Relaxed crystal structures

ThPd2Al3 (P6/mmm), relaxed in r2SCAN:
{"group": "P6/mmm", "cell": {"a": 5.445, "c": 4.235}, "sites": [["Th", "1a", 0, 0, 0], ["Pd", "2c", "1/3", "2/3", 0], ["Al", "3g", 0.5, 0, 0.5]]}

ThIr2Al3 (P6/mmm), relaxed in r2SCAN:
{"group": "P6/mmm", "cell": {"a": 5.405, "c": 4.206}, "sites": [["Th", "1a", 0, 0, 0], ["Ir", "2c", "1/3", "2/3", 0], ["Al", "3g", 0.5, 0, 0.5]]}

ThPt2Al3 (P6/mmm), relaxed in r2SCAN:
{"group": "P6/mmm", "cell": {"a": 5.468, "c": 4.209}, "sites": [["Th", "1a", 0, 0, 0], ["Pt", "2c", "1/3", "2/3", 0], ["Al", "3g", 0.5, 0, 0.5]]}

ThPd3Al2 (P6/mmm), relaxed in r2SCAN:
{"group": "P6/mmm", "cell": {"a": 5.618, "c": 3.946}, "sites": [["Th", "1a", 0, 0, 0], ["Al", "2c", "1/3", "2/3", 0], ["Pd", "3g", 0.5, 0, 0.5]]}

AcPt3Al2 (P6/mmm), relaxed in PBE:
{"group": "P6/mmm", "cell": {"a": 5.755, "c": 3.987}, "sites": [["Ac", "1a", 0, 0, 0], ["Al", "2c", "1/3", "2/3", 0], ["Pt", "3g", 0.5, 0, 0.5]]}

AcIr2Al3 (P6/mmm), relaxed in PBE:
{"group": "P6/mmm", "cell": {"a": 5.685, "c": 4.096}, "sites": [["Ac", "1a", 0, 0, 0], ["Ir", "2c", "1/3", "2/3", 0], ["Al", "3g", 0.5, 0, 0.5]]}
